Relaxed structures from a DFT study of interstitial H near the interface of amorphous HfO2 on amorphous In3GaZn2O8

They can include metastable forms and reference structures, such as a clean host or a free molecule. Learned potentials proposed many of the starting structures, and made any amorphous part.

A periodic cell (Ga10HHf40In30O160Zn20, charge +1), relaxed in r2SCAN:
261
Lattice="11 0 0 0 11 0 0 0 26.6804" pbc="T T T"
In 1.733 9.265 0.24
O 4.424 5.766 0.371
O 5.166 10.927 0.492
Ga 0.801 4.118 0.746
O 3.427 8.223 0.707
In 9.588 1.879 0.928
O 10.445 5.464 0.928
Zn 5.18 1.794 1.067
Zn 6.439 6.838 1.161
O 0.229 7.893 1.161
O 6.991 5.01 1.399
O 8.564 7.308 1.523
O 7.603 9.628 1.501
H 8.027 8.163 1.653
In 9.793 9.564 1.71
In 1.957 1.002 1.949
O 0.616 2.633 1.921
In 4.873 9.433 1.94
O 0.797 10.271 1.893
O 1.864 5.109 1.977
In 3.562 6.479 2.127
Zn 7.286 0.321 2.432
O 3.647 2.173 2.407
In 8.825 5.248 2.376
Ga 0.644 6.523 2.403
O 9.289 0.486 2.495
O 6.458 2.171 2.549
Zn 5.859 3.978 2.566
O 9.158 3.202 2.749
O 5.345 7.52 2.724
O 3.178 10.414 2.905
Zn 3.003 3.763 3.309
O 2.044 7.394 3.261
O 4.559 4.99 3.472
O 5.796 10.606 3.542
O 10.406 6.017 3.648
In 1.565 9.317 3.726
Zn 4.293 0.827 3.828
O 10.257 9.121 3.835
Zn 7.802 2.443 3.993
In 10.996 3.315 3.982
O 7.808 5.596 4.221
O 0.713 1.241 4.272
In 9.947 0.118 4.554
In 5.741 6.555 4.661
In 9.206 7.431 4.68
O 1.829 3.961 4.776
O 7.992 0.668 4.933
O 7.247 8.076 4.878
In 6.627 9.919 5.368
O 3.51 1.324 5.466
O 9.765 3.641 5.605
O 3.802 6.917 5.644
O 7.035 3.089 5.676
O 1.848 9.324 5.773
Ga 8.055 4.657 5.851
In 1.55 1.151 6.245
In 2.594 5.262 6.227
O 6.287 5.506 6.375
O 4.736 9.702 6.352
O 10.658 0.043 6.536
Ga 3.346 8.463 6.534
O 9.877 7.979 6.555
Ga 4.254 0.414 6.907
Zn 5.482 3.588 6.889
In 7.615 1.432 6.972
Zn 0.324 9.174 7.004
O 7.468 10.358 7.221
O 5.557 1.575 7.421
O 8.825 5.333 7.41
O 3.804 4.234 7.509
O 0.988 5.543 7.457
In 10.561 3.981 7.654
O 2.727 0.307 7.898
O 0.85 2.269 7.914
Ga 9.137 7.066 7.936
O 9.073 2.336 8.076
Zn 6.346 6.071 8.183
O 2.823 8.092 8.262
In 10.305 0.585 8.573
O 7.526 7.559 8.745
O 6.326 4.087 8.801
O 0.495 9.771 8.872
Zn 1.454 6.72 8.974
In 7.022 9.676 9.111
O 10.406 7.03 9.278
Zn 5.41 1.311 9.438
Zn 2.119 1.954 9.362
In 2.632 9.801 9.526
In 4.302 4.465 9.569
O 4.966 10.378 9.595
O 7.284 1.204 9.699
O 9.049 10.033 9.737
In 8.007 3.361 9.759
O 10.033 4.249 9.788
O 5.261 6.434 9.829
O 3.979 2.445 9.887
O 2.635 5.651 10.233
Ga 10.507 8.8 10.263
O 10.426 1.21 10.523
O 2.306 0.462 10.738
O 1.33 8.018 10.712
Ga 9.794 5.911 10.777
In 7 7.063 11.012
In 3.744 7.201 11.109
O 1.646 2.968 11.191
O 7.998 5.26 11.166
O 6.641 9.093 11.179
In 8.524 0.568 11.258
O 9.161 7.662 11.332
In 10.598 3.041 11.591
O 3.535 9.162 11.601
Ga 5.143 10.129 11.572
O 8.487 2.695 11.771
Zn 0.76 0.39 11.851
In 3.555 1.924 11.934
O 4.052 4.083 12.084
In 2.022 4.797 12.111
O 10.801 9.698 12.082
O 5.431 0.894 12.229
O 10.86 5.243 12.179
O 5.383 6.772 12.543
In 1.341 8.355 12.793
Zn 8.049 4.219 12.905
O 8.066 10.702 13.049
In 9.125 8.798 13.104
O 10.813 1.516 13.156
O 2.58 6.599 13.197
Ga 4.98 5.108 13.259
O 2.605 0.998 13.572
O 5.203 9.859 13.681
O 6.395 4.104 13.798
O 10.707 7.511 13.882
O 1.227 3.94 13.964
Zn 5.866 8.051 13.991
O 7.717 7.698 14.07
Hf 6.359 0.427 14.217
Zn 3.377 10.371 14.338
O 9.193 4.605 14.417
Hf 10.972 5.599 14.384
Zn 9.773 0.728 14.676
Hf 1.179 2.042 14.688
O 2.233 8.775 14.691
O 4.311 5.3 14.998
O 5.196 1.937 15.093
Hf 3.139 6.991 15.348
O 8.075 0.451 15.401
O 0.477 10.953 15.385
Zn 8.282 6.714 15.569
O 10.43 2.437 15.668
O 4.894 7.982 15.681
Hf 5.813 3.905 15.767
O 1.487 5.924 15.846
O 2.461 2.383 16.229
O 5.855 10.769 16.185
O 9.997 5.962 16.266
O 3.114 10.724 16.296
O 7.476 2.815 16.383
Hf 9.25 3.87 16.431
O 6.939 5.46 16.389
Hf 1.359 9.746 16.661
Hf 4.336 1.214 16.842
O 7.639 7.952 17.052
Hf 5.813 8.945 17.207
Hf 7.786 0.928 17.321
O 2.517 7.832 17.311
O 4.653 3.423 17.351
O 10.805 8.298 17.376
O 0.138 4.122 17.599
Hf 0.643 6.427 17.662
O 9.481 10.69 17.66
Hf 2.02 3.325 17.911
O 9.243 2.087 18.244
O 8.62 4.654 18.223
O 5.936 1.283 18.313
Hf 9.042 8.815 18.331
Hf 7.068 6.026 18.354
O 5.301 7.391 18.432
O 4.492 9.906 18.543
O 7.228 10.038 18.533
O 1.293 10.673 18.477
O 3.36 1.89 18.678
O 2.187 5.189 18.733
O 0.894 2.143 19.126
Hf 10.486 0.568 19.224
Hf 3.582 8.148 19.331
Hf 5.231 3.002 19.428
Hf 10.048 3.682 19.428
O 5.98 4.821 19.374
O 10.677 5.875 19.515
O 8.342 7.196 19.494
O 1.468 7.719 19.745
O 10.011 9.486 20.001
Hf 5.916 10.719 20.045
Hf 2.501 0.671 20.082
O 6.823 2.422 20.491
Hf 1.522 5.78 20.643
O 4.515 1.047 20.731
O 9.822 1.942 20.699
O 8.717 4.508 20.74
O 3.615 6.605 20.665
O 2.723 9.7 20.733
O 5.114 9.062 20.937
O 0.638 0.185 21.009
O 4.275 3.694 21.137
O 0.481 3.994 21.051
Hf 9.295 6.353 21.134
Hf 0.7 9.076 21.185
O 7.346 10.677 21.408
O 2.295 1.927 21.713
O 0.102 6.974 21.902
Hf 7.482 3.473 21.969
Hf 0.308 2.143 22.072
O 8.018 7.608 22.101
Hf 4.397 5.489 22.19
O 6.406 5.197 22.39
O 2.268 5.632 22.548
Hf 4.138 2.157 22.639
Hf 3.909 9.142 22.565
Hf 8.194 9.517 22.674
O 1.962 8.564 22.827
O 10.218 9.386 22.801
O 4.183 0.039 23.115
O 8.858 5.374 23.09
O 6.192 2.354 23.245
O 8.919 2.606 23.233
O 4.78 7.362 23.296
O 4.042 4.064 23.636
O 0.614 0.676 23.733
O 0.444 3.247 23.823
Hf 7.251 6.577 23.796
Hf 1.355 6.868 23.81
O 8.635 10.909 24.236
O 7.249 8.64 24.294
Hf 9.735 4.192 24.505
Hf 7.549 1.663 24.626
O 3.203 1.848 24.551
Hf 10.523 10.248 24.672
O 6.148 0.169 24.892
O 10.921 5.922 24.896
O 3.743 9.217 24.865
O 5.76 5.783 25.022
O 2.797 6.298 25.096
Hf 4.147 0.137 25.238
O 0.597 8.499 25.247
Hf 1.188 1.903 25.275
O 8.086 3.45 25.467
O 8.378 6.252 25.495
Hf 4.464 7.397 25.545
Hf 3.857 4.325 25.598
Hf 7.268 9.891 26.109
O 10.853 0.566 26.213
O 10.605 3.158 26.216
Zn 6.723 4.513 26.23
O 9.286 9.144 26.19
O 5.252 3.085 26.33
O 2.162 3.541 26.294
Hf 9.992 7.114 26.301
O 2.428 0.331 26.512
O 7.934 0.944 26.608
O 6.003 8.292 26.636

A periodic cell (Ga10HHf40In30O160Zn20, net moment 1 μB), relaxed in r2SCAN:
261
Lattice="11 0 0 0 11 0 0 0 26.6804" pbc="T T T"
O 4.356 5.752 0.318
In 1.678 9.286 0.309
O 5.047 10.995 0.478
Ga 0.752 4.125 0.73
O 3.411 8.25 0.676
O 10.367 5.48 0.878
In 9.591 1.844 0.956
Zn 5.057 1.844 1.084
Zn 6.658 7.115 1.206
O 0.135 7.86 1.189
O 7.023 5.202 1.362
O 7.417 9.746 1.433
In 9.606 9.434 1.794
O 0.538 2.652 1.901
O 1.846 5.12 1.927
In 4.868 9.496 1.938
O 0.69 10.253 1.905
In 1.843 0.996 2.049
In 3.588 6.51 2.086
O 8.464 7.476 2.211
Zn 7.22 0.415 2.38
O 3.556 2.177 2.409
Zn 5.878 4.086 2.445
In 8.833 5.221 2.41
Ga 0.654 6.511 2.414
O 9.231 0.427 2.493
O 6.403 2.255 2.518
O 5.346 7.574 2.702
O 9.108 3.174 2.779
H 7.852 7.856 2.889
O 3.127 10.415 2.906
O 2.054 7.405 3.225
Zn 3.001 3.805 3.296
O 4.564 5.026 3.423
O 5.766 10.673 3.55
O 10.483 5.885 3.676
Zn 4.244 0.852 3.822
In 1.531 9.305 3.754
O 10.28 9.099 3.913
Zn 7.715 2.451 4.01
In 10.97 3.382 4.008
O 0.705 1.27 4.242
O 7.842 5.574 4.273
In 9.936 0.13 4.542
In 5.749 6.564 4.649
In 9.287 7.356 4.734
O 7.303 8.11 4.699
O 1.842 3.958 4.783
O 7.982 0.688 4.951
In 6.641 9.915 5.338
O 3.498 1.337 5.478
O 3.815 6.907 5.645
O 7.016 3.091 5.724
O 9.764 3.655 5.662
O 1.857 9.281 5.801
Ga 8.05 4.646 5.903
In 1.54 1.193 6.238
In 2.597 5.26 6.232
O 4.75 9.688 6.35
O 6.291 5.541 6.386
O 10.673 0.059 6.532
O 9.871 7.97 6.608
Ga 3.363 8.445 6.552
Ga 4.25 0.399 6.893
Zn 5.47 3.578 6.903
In 7.613 1.411 6.986
Zn 0.321 9.185 7.001
O 7.468 10.327 7.215
O 5.55 1.554 7.436
O 3.8 4.229 7.525
O 8.806 5.322 7.476
O 0.989 5.549 7.467
In 10.564 3.984 7.683
O 2.728 0.312 7.899
O 0.85 2.275 7.937
Ga 9.13 7.056 7.984
O 9.065 2.326 8.103
Zn 6.333 6.076 8.195
O 2.867 8.077 8.3
In 10.314 0.583 8.575
O 6.319 4.083 8.815
O 7.519 7.558 8.782
O 0.503 9.763 8.882
Zn 1.461 6.72 8.975
In 7.021 9.682 9.118
O 10.416 7.022 9.31
Zn 5.398 1.296 9.436
Zn 2.132 1.947 9.363
In 2.641 9.812 9.519
In 4.301 4.46 9.58
O 4.95 10.363 9.619
O 7.271 1.172 9.708
O 9.056 10.022 9.746
In 8.002 3.356 9.762
O 10.037 4.245 9.816
O 5.26 6.431 9.842
O 3.982 2.44 9.905
O 2.633 5.643 10.246
Ga 10.516 8.798 10.273
O 10.428 1.2 10.531
O 2.312 0.459 10.748
O 1.35 8.012 10.726
Ga 9.794 5.908 10.801
In 6.999 7.067 11.022
In 3.732 7.223 11.074
O 1.648 2.963 11.21
O 7.996 5.261 11.182
O 6.646 9.101 11.197
In 8.525 0.557 11.258
O 9.163 7.661 11.351
In 10.598 3.034 11.592
Ga 5.141 10.127 11.586
O 3.531 9.164 11.651
O 8.483 2.686 11.776
Zn 0.763 0.385 11.852
In 3.556 1.921 11.945
O 4.051 4.076 12.101
In 2.025 4.796 12.122
O 10.809 9.692 12.091
O 5.434 0.893 12.247
O 10.863 5.242 12.2
O 5.363 6.779 12.544
In 1.351 8.357 12.804
Zn 8.057 4.215 12.91
In 9.13 8.796 13.115
O 8.083 10.706 13.064
O 10.816 1.513 13.159
O 2.554 6.586 13.237
Ga 4.981 5.114 13.259
O 2.607 0.993 13.583
O 5.214 9.859 13.697
O 6.4 4.114 13.801
O 10.711 7.517 13.9
O 1.229 3.935 13.978
Zn 5.863 8.046 13.989
O 7.715 7.693 14.071
Hf 6.364 0.429 14.219
Zn 3.384 10.365 14.337
O 9.197 4.609 14.426
Hf 10.981 5.6 14.391
Zn 9.77 0.722 14.668
Hf 1.177 2.038 14.689
O 2.235 8.777 14.707
O 4.316 5.297 15.004
O 5.202 1.941 15.094
O 8.077 0.452 15.409
Hf 3.139 6.982 15.35
O 0.473 10.949 15.386
Zn 8.288 6.708 15.564
O 10.427 2.432 15.671
O 4.894 7.978 15.682
Hf 5.817 3.906 15.767
O 1.491 5.915 15.861
O 2.464 2.382 16.226
O 5.856 10.773 16.186
O 10 5.962 16.276
O 3.116 10.728 16.295
O 7.48 2.817 16.386
Hf 9.254 3.869 16.437
O 6.946 5.46 16.39
Hf 1.364 9.743 16.653
Hf 4.34 1.215 16.84
O 7.644 7.953 17.045
Hf 5.817 8.947 17.2
Hf 7.79 0.93 17.324
O 4.654 3.428 17.349
O 2.522 7.832 17.314
O 10.807 8.301 17.372
O 0.138 4.117 17.602
Hf 0.642 6.43 17.666
O 9.486 10.691 17.657
Hf 2.022 3.323 17.905
O 9.25 2.087 18.242
O 8.618 4.648 18.234
O 5.94 1.286 18.31
Hf 9.043 8.816 18.325
Hf 7.072 6.03 18.351
O 5.31 7.396 18.429
O 4.496 9.908 18.535
O 7.232 10.038 18.524
O 1.3 10.667 18.474
O 3.365 1.889 18.671
O 2.194 5.187 18.721
O 0.902 2.135 19.116
Hf 10.494 0.567 19.216
Hf 3.58 8.15 19.321
Hf 5.234 3.008 19.425
Hf 10.051 3.679 19.433
O 5.978 4.832 19.369
O 10.679 5.871 19.51
O 8.352 7.194 19.486
O 1.467 7.717 19.731
O 10.009 9.486 19.999
Hf 5.921 10.722 20.039
Hf 2.513 0.668 20.074
O 6.839 2.449 20.473
Hf 1.529 5.772 20.624
O 3.62 6.606 20.645
O 4.527 1.055 20.72
O 9.834 1.933 20.691
O 2.733 9.696 20.716
O 8.742 4.509 20.764
O 5.131 9.075 20.938
O 0.649 0.179 21.002
O 0.495 3.985 21.037
O 4.28 3.696 21.126
Hf 9.297 6.363 21.14
Hf 0.706 9.077 21.175
O 7.367 10.709 21.38
O 2.301 1.925 21.699
O 0.11 6.978 21.884
Hf 7.468 3.489 21.967
Hf 0.32 2.127 22.066
O 8.021 7.628 22.077
Hf 4.413 5.501 22.179
O 6.419 5.222 22.371
O 2.274 5.622 22.517
Hf 4.138 2.166 22.641
Hf 3.921 9.154 22.567
Hf 8.21 9.537 22.644
O 1.97 8.573 22.807
O 10.229 9.39 22.799
O 4.165 0.059 23.102
O 8.858 5.416 23.121
O 6.184 2.362 23.219
O 8.922 2.607 23.214
O 4.779 7.361 23.269
O 4.051 4.077 23.617
O 0.611 0.663 23.731
O 0.455 3.228 23.802
Hf 7.252 6.622 23.804
Hf 1.381 6.871 23.766
O 7.242 8.682 24.238
O 8.629 10.921 24.232
Hf 9.744 4.157 24.471
Hf 7.533 1.69 24.627
O 3.207 1.875 24.561
Hf 10.508 10.253 24.685
O 10.945 5.895 24.828
O 3.759 9.211 24.823
O 6.124 0.208 24.894
O 5.774 5.816 25.002
O 2.79 6.286 25.045
Hf 4.109 0.133 25.246
O 0.595 8.484 25.245
Hf 1.176 1.886 25.29
O 8.029 3.531 25.386
O 8.379 6.419 25.543
Hf 4.455 7.39 25.547
Hf 3.814 4.315 25.585
Hf 7.27 9.926 26.079
O 10.813 0.575 26.197
O 10.564 3.155 26.187
Zn 6.7 4.58 26.245
Hf 10.101 7.112 26.197
O 9.268 9.123 26.22
O 2.115 3.546 26.278
O 5.243 3.141 26.356
O 2.359 0.323 26.473
O 6.004 8.312 26.548
O 7.932 1.007 26.573

A periodic cell (Ga10HHf40In30O160Zn20, charge -1), relaxed in r2SCAN:
261
Lattice="11 0 0 0 11 0 0 0 26.6804" pbc="T T T"
O 4.306 5.75 0.287
In 1.711 9.264 0.259
O 5.065 0.043 0.502
Ga 0.798 4.086 0.715
O 3.458 8.267 0.705
O 10.465 5.398 0.86
In 9.622 1.828 0.955
Zn 5.13 1.93 1.098
O 0.371 7.803 1.108
O 6.969 5.295 1.328
Zn 6.868 7.338 1.372
O 8.821 7.361 1.538
O 7.406 9.715 1.474
In 9.611 9.379 1.802
O 0.585 2.603 1.873
In 4.896 9.508 1.925
O 0.721 10.205 1.917
In 1.887 0.951 1.988
O 1.896 5.044 1.962
In 3.635 6.494 2.086
In 8.823 5.278 2.314
Zn 7.25 0.425 2.408
O 3.57 2.158 2.387
Ga 0.696 6.458 2.365
O 9.265 0.388 2.483
O 6.414 2.262 2.584
O 9.161 3.188 2.73
Zn 6.08 4.197 2.684
O 5.364 7.598 2.726
O 3.158 10.408 2.929
Zn 3.005 3.785 3.262
O 2.082 7.321 3.275
O 4.511 5.029 3.451
O 10.448 5.904 3.592
O 5.795 10.659 3.571
In 1.598 9.246 3.735
Zn 4.302 0.883 3.778
O 10.328 9.123 3.92
Zn 7.775 2.525 4.034
In 10.973 3.425 3.951
O 7.428 5.112 3.968
O 0.719 1.308 4.232
In 9.984 0.171 4.532
In 5.769 6.526 4.613
O 7.343 8.025 4.727
O 1.854 3.874 4.808
In 9.378 7.479 4.796
O 8.027 0.685 4.934
In 6.683 9.859 5.31
O 3.543 1.351 5.437
O 9.791 3.624 5.648
H 9.113 5.984 5.644
O 3.868 6.869 5.708
O 7.102 3.081 5.806
Ga 8.079 4.718 5.844
O 1.896 9.163 5.803
In 1.585 1.342 6.193
In 2.629 5.227 6.199
O 4.777 9.666 6.338
O 6.372 5.561 6.363
O 10.762 0.106 6.524
Ga 3.416 8.408 6.591
O 9.882 8.117 6.728
Ga 4.274 0.388 6.84
Zn 5.522 3.558 6.884
In 7.654 1.388 6.988
Zn 0.393 9.238 7.021
O 7.495 10.306 7.176
O 5.577 1.519 7.411
O 1 5.56 7.409
O 3.841 4.2 7.49
In 10.561 3.991 7.668
O 8.726 5.209 7.716
O 2.737 0.338 7.823
O 0.9 2.335 7.931
Ga 9.158 7.013 7.966
O 9.116 2.291 8.119
Zn 6.472 6.014 8.184
O 2.972 8.073 8.395
In 10.383 0.583 8.577
O 6.33 4.005 8.817
O 7.565 7.574 8.787
O 0.591 9.775 8.914
Zn 1.433 6.686 8.953
In 7.086 9.708 9.102
O 10.446 7.014 9.303
Zn 5.434 1.308 9.41
Zn 2.122 2.034 9.397
In 2.702 9.935 9.463
In 4.347 4.434 9.556
O 4.946 10.37 9.594
O 7.298 1.063 9.655
In 8.088 3.421 9.708
O 9.133 10.024 9.729
O 10.134 4.237 9.843
O 5.334 6.385 9.768
O 4.006 2.429 9.895
O 2.675 5.625 10.178
Ga 10.563 8.788 10.271
O 10.482 1.22 10.528
O 2.33 0.511 10.745
In 3.746 7.344 10.697
O 1.358 7.91 10.748
Ga 9.839 5.92 10.796
In 7.022 7.082 11.013
O 8.033 5.278 11.148
In 8.571 0.576 11.232
O 1.681 2.998 11.206
O 6.649 9.111 11.154
O 9.191 7.674 11.34
In 10.633 3.049 11.628
O 3.53 9.16 11.593
Ga 5.148 10.134 11.567
O 8.494 2.702 11.719
Zn 0.79 0.384 11.863
In 3.581 1.945 11.95
O 4.072 4.092 12.076
In 2.063 4.844 12.087
O 10.859 9.684 12.071
O 5.45 0.902 12.219
O 10.899 5.266 12.195
O 5.283 6.826 12.452
In 1.387 8.34 12.799
Zn 8.106 4.232 12.886
O 8.097 10.709 13.028
In 9.15 8.807 13.104
O 10.811 1.506 13.157
Ga 5.007 5.163 13.203
O 2.313 6.493 13.419
O 2.613 0.991 13.565
O 6.431 4.167 13.746
O 5.214 9.868 13.658
O 1.236 3.902 13.945
O 10.703 7.564 13.926
Zn 5.833 8.036 13.939
O 7.694 7.676 13.998
Hf 6.373 0.433 14.197
Zn 3.398 10.375 14.346
O 9.275 4.619 14.381
Hf 0.079 5.644 14.378
Zn 9.784 0.713 14.686
Hf 1.188 2.038 14.685
O 2.271 8.781 14.697
O 5.22 1.96 15.046
O 4.347 5.324 14.957
O 8.079 0.435 15.389
Hf 3.13 6.969 15.371
O 0.48 10.932 15.366
Zn 8.316 6.737 15.515
O 10.439 2.416 15.679
Hf 5.843 3.927 15.717
O 4.896 7.989 15.651
O 1.531 5.847 15.935
O 2.476 2.416 16.211
O 10.028 5.991 16.241
O 5.841 10.791 16.155
O 7.509 2.828 16.327
O 6.971 5.479 16.339
O 3.112 10.766 16.289
Hf 9.279 3.898 16.39
Hf 1.376 9.751 16.657
Hf 4.348 1.258 16.817
O 7.648 7.973 17.005
Hf 5.81 8.957 17.172
Hf 7.79 0.95 17.306
O 4.699 3.432 17.303
O 2.509 7.853 17.303
O 10.805 8.321 17.366
O 0.117 4.123 17.596
O 9.481 10.711 17.64
Hf 0.637 6.452 17.682
Hf 1.998 3.346 17.895
O 8.621 4.668 18.18
O 5.943 1.303 18.293
O 9.223 2.093 18.254
Hf 7.082 6.043 18.31
Hf 9.035 8.837 18.308
O 5.308 7.412 18.403
O 4.494 9.918 18.509
O 7.223 10.052 18.498
O 1.29 10.691 18.459
O 3.363 1.927 18.654
O 2.182 5.188 18.734
O 0.89 2.15 19.107
Hf 10.479 0.581 19.218
O 5.974 4.853 19.314
Hf 3.595 8.167 19.343
Hf 5.238 3.035 19.416
Hf 10.029 3.694 19.421
O 10.666 5.888 19.498
O 8.342 7.214 19.46
O 1.469 7.731 19.725
O 10.005 9.509 19.976
Hf 5.897 10.722 20.016
Hf 2.498 0.697 20.06
O 6.823 2.476 20.481
Hf 1.515 5.792 20.639
O 3.615 6.606 20.641
O 4.512 1.059 20.702
O 9.818 1.955 20.694
O 8.692 4.531 20.701
O 2.714 9.725 20.707
O 5.088 9.067 20.902
O 0.635 0.2 20.99
O 0.467 4.009 21.028
O 4.277 3.716 21.112
Hf 9.28 6.371 21.126
Hf 0.695 9.095 21.175
O 7.334 10.689 21.363
O 2.289 1.945 21.69
O 0.088 7.001 21.869
Hf 7.482 3.511 21.981
Hf 0.304 2.157 22.071
O 8.019 7.641 22.07
Hf 4.387 5.518 22.198
O 6.398 5.227 22.361
O 2.248 5.658 22.525
Hf 4.139 2.169 22.627
Hf 3.902 9.161 22.574
Hf 8.193 9.553 22.652
O 1.954 8.591 22.803
O 10.212 9.414 22.778
O 4.191 0.059 23.096
O 8.843 5.381 23.052
O 6.18 2.377 23.22
O 8.904 2.624 23.239
O 4.79 7.391 23.251
O 4.021 4.071 23.598
O 0.588 0.687 23.711
O 0.435 3.265 23.796
Hf 7.242 6.619 23.784
Hf 1.332 6.896 23.81
O 7.248 8.681 24.247
O 8.614 10.944 24.226
O 3.193 1.854 24.532
Hf 9.723 4.219 24.512
Hf 7.522 1.722 24.649
Hf 10.494 10.259 24.681
O 3.748 9.229 24.841
O 6.13 0.213 24.903
O 10.917 5.922 24.876
O 5.741 5.817 24.973
O 2.787 6.336 25.022
O 0.572 8.515 25.225
Hf 4.124 0.151 25.257
Hf 1.163 1.897 25.26
O 8.021 3.545 25.423
O 8.39 6.32 25.446
Hf 3.837 4.319 25.571
Hf 4.472 7.399 25.574
Hf 7.272 9.934 26.089
O 10.844 0.56 26.196
O 10.571 3.116 26.168
O 2.139 3.534 26.248
O 9.272 9.177 26.202
O 5.265 3.116 26.279
Zn 6.695 4.642 26.264
Hf 10.003 7.128 26.328
O 2.378 0.323 26.491
O 7.939 1.002 26.6
O 6.021 8.326 26.559
